Relaxed structures: Zr5Si3 on CdS(10-10)

The contact is strained to fit the semiconductor's face, in one or more orientations, and the learned potential PET-MAD chose the terminations. DFT then relaxed each cell, with the semiconductor's middle held.

A periodic cell with two interfaces (Cd28S34Si15Zr27), relaxed in r2SCAN:
104
Lattice="4.1703 6.7775 0 -4.1703 6.7775 0 -0.2913 0.7684 41.392" pbc="T T T"
S 0 0.837 0.602
Cd 0 3.392 0.602
S 0 7.615 0.602
Cd 0 10.169 0.602
S 0 4.226 3.01
Cd 0 6.781 3.01
S 0 11.004 3.01
Cd 0 13.558 3.01
S -2.085 7.615 4.214
S 2.085 7.615 4.214
Cd -2.085 10.169 4.214
Cd 2.085 10.169 4.214
S -2.033 4.21 6.619
S 2.116 4.221 6.625
Cd -2.102 6.761 6.599
Cd 2.066 6.775 6.62
S -0.007 0.828 7.808
Cd 0.046 3.376 7.835
S -0.031 7.576 7.832
Cd 0.042 10.123 7.761
S 0.224 11.012 10.144
Cd -0.177 6.703 10.238
Cd 0.028 13.56 10.213
S 0.117 4.164 10.273
S 2.003 7.418 11.312
Cd -1.84 10.14 11.267
Cd 2.215 9.954 11.372
S -2.156 7.653 11.495
S -0.382 9.79 13.637
S -0.621 5.809 13.738
Cd 1.809 6.769 13.742
S -0.226 2.211 13.806
Zr -2.061 7.963 14.289
S 0.429 12.671 14.372
Zr -2.046 3.793 14.533
Zr -0.875 10.986 16.005
Zr 3.361 7.656 16.135
Si 0.713 3.305 16.162
Zr 0.208 5.949 16.164
Si 0.713 8.589 16.299
Si -2.666 5.949 16.39
Zr -1.795 3.644 17.387
Zr -1.816 8.264 17.375
Si -0.183 10.055 18.814
Si -0.191 1.821 18.873
Zr 1.333 4.255 18.935
Si -0.905 5.943 18.852
Zr 0.345 12.714 18.888
Zr 1.318 7.633 18.95
Zr -1.85 3.645 20.25
Zr -1.844 8.243 20.244
Si -2.799 5.949 21.625
Zr 0.102 5.939 21.646
Zr 3.342 7.632 21.637
Zr -0.81 11.012 21.621
Si 0.693 3.297 21.658
Si 0.676 8.572 21.667
Zr -1.847 3.661 23.041
Zr -1.876 8.223 23.069
Si -0.213 1.821 24.448
Zr 1.299 4.267 24.396
Zr 1.298 7.64 24.421
Si -0.229 10.055 24.4
Zr 0.332 12.723 24.39
Si -0.933 5.954 24.494
Zr -1.903 3.648 25.831
Zr -1.847 8.253 26.003
Si 0.522 3.366 26.892
Si -2.821 5.946 27.005
Zr -0.783 11.049 27.04
Zr 3.253 7.568 27.112
Si 0.691 8.63 27.145
Zr 0.054 5.995 27.314
S -2.205 9.349 28.314
S 2.169 5.798 28.591
Zr -1.927 3.625 28.752
Zr -2.721 6.973 29.492
S -0.652 1.628 29.599
S -0.559 5.496 29.92
Cd 0.583 7.998 30.067
S 0.379 11.474 30.198
Cd 1.941 4.277 30.956
S -1.801 8.515 31.336
Cd 1.552 9.943 31.954
S 1.803 5.044 33.415
Cd 1.763 7.589 33.372
Cd -2.314 7.531 33.63
S -2.333 4.982 33.697
S -0.281 1.568 34.73
Cd -0.205 4.12 34.787
S -0.256 8.417 34.824
Cd -0.343 10.975 34.782
Cd -0.291 0.771 37.178
S -0.291 4.994 37.178
Cd -0.291 7.549 37.178
S -0.291 11.772 37.178
Cd -2.377 4.16 38.382
Cd 1.794 4.16 38.382
S -2.377 8.383 38.382
S 1.794 8.383 38.382
S -2.377 4.994 40.79
S 1.794 4.994 40.79
Cd -2.377 7.549 40.79
Cd 1.794 7.549 40.79
